Relaxed structures: MgSbTe2Br

In MgSbTe2Br, a fraction x of the Sb atoms was replaced by As. Every composition used one cell of 10 atoms with 2 of these sites, and the atoms and the lattice relaxed.

MgSbTe2Br (C2/m), relaxed in HSE06 (VASP):
{"group": "C2/m", "cell": {"a": 14.373, "b": 4.123, "c": 10.891, "beta": 93.05}, "sites": [["Br", "4i", 0.1083, 0.5, 0.5824], ["Mg", "2a", 0, 0, 0], ["Mg", "2c", 0, 0, 0.5], ["Sb", "4i", 0.2122, 0.5, 0.1855], ["Te", "4i", 0.0818, 0, 0.2493], ["Te", "4i", 0.1374, 0.5, 0.9433]]}

MgSbTe2Br (C2/m), relaxed in GAM (VASP):
{"group": "C2/m", "cell": {"a": 15.103, "b": 4.196, "c": 11.386, "beta": 93.55}, "sites": [["Br", "4i", 0.1034, 0.5, 0.5825], ["Mg", "2a", 0, 0, 0], ["Mg", "2c", 0, 0, 0.5], ["Sb", "4i", 0.2021, 0.5, 0.1813], ["Te", "4i", 0.0814, 0, 0.2492], ["Te", "4i", 0.1317, 0.5, 0.9466]]}

MgSbTe2Br (C2/m), relaxed in AM05 (SIESTA):
{"group": "C2/m", "cell": {"a": 14.26, "b": 4.172, "c": 10.716, "beta": 94.19}, "sites": [["Br", "4i", 0.11, 0.5, 0.5898], ["Mg", "2a", 0, 0, 0], ["Mg", "2c", 0, 0, 0.5], ["Sb", "4i", 0.2199, 0.5, 0.1887], ["Te", "4i", 0.0855, 0, 0.252], ["Te", "4i", 0.137, 0.5, 0.9383]]}

Mg2SbAsTe4Br2 (Cm), relaxed in PBEsol (VASP):
{"group": "Cm", "cell": {"a": 14.028, "b": 4.073, "c": 10.481, "beta": 93.74}, "sites": [["As", "2a", 0.2129, 0.5, 0.1756], ["Br", "2a", 0.1161, 0.5, 0.5931], ["Br", "2a", 0.397, 0, 0.4065], ["Mg", "2a", 0.0049, 0, 0.5], ["Mg", "2a", 0.4933, 0.5, 0.0064], ["Sb", "2a", 0.2772, 0, 0.811], ["Te", "2a", 0.0954, 0, 0.2509], ["Te", "2a", 0.1341, 0.5, 0.9402], ["Te", "2a", 0.3534, 0, 0.068], ["Te", "2a", 0.4156, 0.5, 0.7483]]}

Mg2SbAsTe4Br2 (Cm), relaxed in r2SCAN (VASP):
{"group": "Cm", "cell": {"a": 14.294, "b": 4.089, "c": 10.785, "beta": 92.68}, "sites": [["As", "2a", 0.2043, 0.5, 0.173], ["Br", "2a", 0.1157, 0.5, 0.5852], ["Br", "2a", 0.3987, 0, 0.4144], ["Mg", "2a", 0.0056, 0, 0.501], ["Mg", "2a", 0.493, 0.5, 0.0048], ["Sb", "2a", 0.2848, 0, 0.8157], ["Te", "2a", 0.0901, 0, 0.2473], ["Te", "2a", 0.133, 0.5, 0.9438], ["Te", "2a", 0.3558, 0, 0.0644], ["Te", "2a", 0.4189, 0.5, 0.7505]]}

Mg2SbAsTe4Br2 (Cm), relaxed in GAM (VASP):
{"group": "Cm", "cell": {"a": 15.133, "b": 4.125, "c": 11.378, "beta": 92.61}, "sites": [["As", "2a", 0.1908, 0.5, 0.1669], ["Br", "2a", 0.1095, 0.5, 0.5865], ["Br", "2a", 0.4076, 0, 0.4149], ["Mg", "2a", 0.0076, 0, 0.5013], ["Mg", "2a", 0.4921, 0.5, 0.0037], ["Sb", "2a", 0.2969, 0, 0.8229], ["Te", "2a", 0.0872, 0, 0.2435], ["Te", "2a", 0.1277, 0.5, 0.9488], ["Te", "2a", 0.3616, 0, 0.0587], ["Te", "2a", 0.419, 0.5, 0.7529]]}

Mg2SbAsTe4Br2 (Cm), relaxed in AM05 (SIESTA):
{"group": "Cm", "cell": {"a": 14.237, "b": 4.111, "c": 10.682, "beta": 92.98}, "sites": [["As", "2a", 0.2082, 0.5, 0.1731], ["Br", "2a", 0.1168, 0.5, 0.5921], ["Br", "2a", 0.3999, 0, 0.4092], ["Mg", "2a", 0.0066, 0, 0.5012], ["Mg", "2a", 0.4923, 0.5, 0.0052], ["Sb", "2a", 0.2804, 0, 0.8142], ["Te", "2a", 0.0912, 0, 0.2474], ["Te", "2a", 0.1332, 0.5, 0.9393], ["Te", "2a", 0.3541, 0, 0.0678], ["Te", "2a", 0.4174, 0.5, 0.7505]]}

MgAsTe2Br (C2/m), relaxed in PBEsol (VASP):
{"group": "C2/m", "cell": {"a": 13.96, "b": 4.015, "c": 10.369, "beta": 93.43}, "sites": [["As", "4i", 0.2154, 0.5, 0.1745], ["Br", "4i", 0.1083, 0.5, 0.5983], ["Mg", "2a", 0, 0, 0], ["Mg", "2c", 0, 0, 0.5], ["Te", "4i", 0.0949, 0, 0.2497], ["Te", "4i", 0.1433, 0.5, 0.9331]]}

MgAsTe2Br (C2/m), relaxed in r2SCAN (VASP):
{"group": "C2/m", "cell": {"a": 14.214, "b": 4.027, "c": 10.697, "beta": 92.46}, "sites": [["As", "4i", 0.2074, 0.5, 0.1708], ["Br", "4i", 0.1072, 0.5, 0.5906], ["Mg", "2a", 0, 0, 0], ["Mg", "2c", 0, 0, 0.5], ["Te", "4i", 0.0908, 0, 0.2466], ["Te", "4i", 0.1409, 0.5, 0.9374]]}

MgAsTe2Br (C2/m), relaxed in GAM (VASP):
{"group": "C2/m", "cell": {"a": 15.129, "b": 4.055, "c": 11.364, "beta": 91.82}, "sites": [["As", "4i", 0.1928, 0.5, 0.1633], ["Br", "4i", 0.0994, 0.5, 0.588], ["Mg", "2a", 0, 0, 0], ["Mg", "2c", 0, 0, 0.5], ["Te", "4i", 0.0874, 0, 0.2416], ["Te", "4i", 0.1347, 0.5, 0.9437]]}

MgAsTe2Br (C2/m), relaxed in AM05 (SIESTA):
{"group": "C2/m", "cell": {"a": 14.175, "b": 4.053, "c": 10.604, "beta": 92.46}, "sites": [["As", "4i", 0.2105, 0.5, 0.1713], ["Br", "4i", 0.1073, 0.5, 0.5951], ["Mg", "2a", 0, 0, 0], ["Mg", "2c", 0, 0, 0.5], ["Te", "4i", 0.0909, 0, 0.2465], ["Te", "4i", 0.1421, 0.5, 0.933]]}
